Relaxed surfaces of ThB4O8 (C2/m)

Miller indices refer to the conventional cell with roughly a = 7.3 Å, b = 11.3 Å, c = 6.2 Å, beta = 115.4°. A slab's termination, or an adsorbate's site, needn't be the most stable one. Unless it was free, the lattice is the bulk crystal's, which may come from another functional.

A (021) slab (24 B, 48 O and 6 Th atoms), relaxed in r2SCAN:
78
Lattice="7.5743 0 0 1.1766 7.941 0 0 0 27.5848" pbc="T T F"
O 0.796 3.652 7.897
O 6.076 3.224 8.346
O 2.934 4.628 8.419
B 2.035 3.616 8.507
B 7.182 4.009 8.455
O 6.433 0.729 8.859
O 3.481 7.043 8.858
O 2.254 2.462 9.227
O 7.153 5.239 9.178
B 5.945 2.116 9.254
B 3.109 5.679 9.358
Th 5.637 7.303 9.517
O 4.545 1.79 9.593
O 1.849 5.939 10.091
B 3.333 2.277 10.212
Th 0.616 0.345 10.26
O 4.277 5.42 10.298
O 6.83 2.41 10.431
B 8.079 5.46 10.376
O 2.771 1.084 10.941
O 7.485 6.724 10.93
O 3.428 3.333 11.179
O 8.079 4.336 11.233
B 6.912 3.444 11.426
B 4.327 4.461 11.355
O 5.691 4.141 11.79
O 5.655 7.674 11.841
B 3.23 0.401 12.192
B 7.033 7.324 12.258
O 3.281 7.414 12.345
O 6.79 0.498 12.391
O 7.371 2.821 12.697
O 3.785 4.98 12.697
O 3.365 1.386 13.229
B 3.261 6.314 13.235
Th 1.964 3.428 13.305
O 7.068 6.419 13.339
B 6.909 1.563 13.356
O 1.902 5.88 13.575
O 5.672 1.964 14.009
O 0.506 1.425 14.245
B 8.24 6.281 14.229
B 4.313 1.53 14.35
Th 5.61 4.416 14.28
O 4.209 6.458 14.356
O 3.789 2.864 14.887
O 7.777 5.023 14.888
O 4.294 0.43 15.24
O 8.358 7.346 15.194
B 0.541 0.52 15.326
B 4.344 7.443 15.392
O 1.919 0.17 15.744
O 1.883 3.704 15.795
B 3.248 3.383 16.23
B 0.662 4.4 16.159
O 7.069 3.508 16.351
O 4.146 4.511 16.406
O 4.803 6.761 16.643
O 7.664 1.12 16.655
B 7.069 2.385 17.209
O 8.318 5.435 17.154
O 3.297 2.424 17.287
Th 6.959 7.499 17.324
B 4.241 5.567 17.372
O 5.726 1.905 17.494
O 3.03 6.054 17.992
Th 1.937 0.541 18.068
B 4.465 2.165 18.226
B 1.63 5.728 18.33
O 0.421 2.605 18.407
O 5.321 5.382 18.358
O 4.094 0.802 18.726
O 1.141 7.115 18.726
B 7.967 3.836 19.129
B 5.539 4.228 19.078
O 4.64 3.216 19.166
O 1.498 4.62 19.239
O 6.778 4.192 19.688

A (021) slab (24 B, 48 O and 6 Th atoms), relaxed in r2SCAN with the first 30 atoms held:
78
Lattice="7.5743 0 0 1.1766 7.941 0 0 0 27.2386" pbc="T T F"
O 1.177 6.887 11.442
O 3.964 1.127 11.488
O 4.563 3.408 11.78
O 1.672 4.474 11.837
B 5.496 4.532 11.946
B 8.092 3.566 11.992
O 6.859 7.749 12.333
O 6.856 4.211 12.387
B 4.446 0.453 12.728
B 8.219 7.428 12.774
O 0.4 0.611 12.94
O 4.468 7.486 12.883
O 1 2.892 13.232
O 4.964 5.073 13.278
O 4.563 1.447 13.765
B 4.432 6.412 13.803
B 0.518 1.661 13.921
Th 3.145 3.521 13.854
O 8.255 6.521 13.86
O 3.072 5.974 14.129
O 6.856 2.063 14.561
O 1.672 1.517 14.83
Th 6.783 4.517 14.837
B 1.836 6.377 14.769
B 5.496 1.626 14.888
O 5.364 6.591 14.925
O 4.964 2.965 15.412
O 1.353 5.146 15.458
O 5.46 0.552 15.808
O 1.953 7.427 15.75
O 3.244 7.562 7.479
O 8.414 7.029 7.626
O 5.688 7.898 7.659
B 1.967 7.643 8.008
B 4.476 7.52 8.065
O 1.941 3.606 8.429
O 7.183 3.527 8.884
B 0.854 4.16 8.984
O 4.009 4.687 9.01
B 3.175 3.627 9.068
O 0.598 0.481 9.181
O 4.572 7.041 9.431
Th 7.067 7.372 9.398
O 3.414 2.503 9.815
O 0.902 5.316 9.753
B 6.931 2.712 9.935
B 4.284 5.648 10.023
O 5.772 1.976 10.099
B 4.479 2.324 10.802
O 5.488 5.413 10.816
O 3.119 5.977 10.82
O 7.941 2.605 10.914
B 1.737 5.595 10.989
Th 1.839 0.413 11.052
B 1.633 0.633 15.921
B 5.457 7.601 15.954
O 3.037 0.365 16.318
O 3.136 3.847 16.323
B 4.516 3.563 16.731
B 1.889 4.455 16.723
O 0.77 3.584 16.934
O 5.458 4.645 16.9
O 1.053 1.166 17.19
O 5.819 6.979 17.209
O 2.079 5.432 17.794
B 0.75 2.514 17.88
O 4.57 2.649 17.868
B 5.625 5.691 17.941
Th 8.024 7.372 17.919
O 6.957 2.24 18.366
B 5.656 2.037 18.505
Th 2.984 0.847 18.608
B 3.029 6.048 18.581
O 6.837 5.678 18.68
O 4.361 5.859 18.723
O 1.731 2.541 18.929
O 5.273 0.907 19.212
O 2.492 7.178 19.204

A (110) slab (16 B, 32 O and 4 Th atoms), relaxed in r2SCAN:
52
Lattice="6.2233 0 0 1.5886 6.5547 0 0 0 26.3201" pbc="T T F"
O 2.962 1.264 7.962
B 4.681 6.462 8.242
O 5.899 5.869 8.254
O 6.37 3.427 8.391
O 3.476 5.878 8.497
Th 6.422 1.327 8.646
O 3.147 3.496 8.604
B 3.148 2.196 9.135
B 6.401 4.686 9.052
B 2.951 4.697 9.254
O 1.539 5.211 9.428
O 4.381 1.778 9.824
O 1.976 1.885 10.028
O 5.821 4.648 10.42
O 3.392 4.705 10.67
O 6.244 1.282 10.991
B 4.787 1.782 11.243
B 4.669 4.34 11.242
B 1.451 1.703 11.396
Th 1.417 5.501 11.833
O 4.681 3.024 11.889
O 4.31 0.665 12.049
O 1.866 0.5 12.1
O 1.498 2.878 12.179
O 4.878 5.17 12.47
B 3.122 0.088 12.665
B 1.513 2.861 13.655
O 1.345 4.333 13.85
O 3.137 0.07 14.141
O 2.769 2.448 14.22
O 6.548 2.284 14.271
O 7.766 6.48 14.431
Th 4.806 4.002 14.487
B 3.183 1.246 14.924
B 6.071 1.167 15.077
B 1.554 5.163 15.078
O 4.614 1.667 15.329
O 2.831 4.798 15.65
O 6.625 4.855 15.9
O 2.658 1.064 16.292
O 6.477 1.171 16.497
O 4.684 4.292 16.892
B 3.273 4.806 17.066
B 1.486 0.753 17.185
B 6.045 4.817 17.268
Th 4.436 1.622 17.674
O 3.077 6.007 17.716
O 2.747 3.625 17.823
O 6.077 6.076 17.93
B 1.542 3.041 18.078
O 6.548 3.634 18.066
O 1.673 1.685 18.358
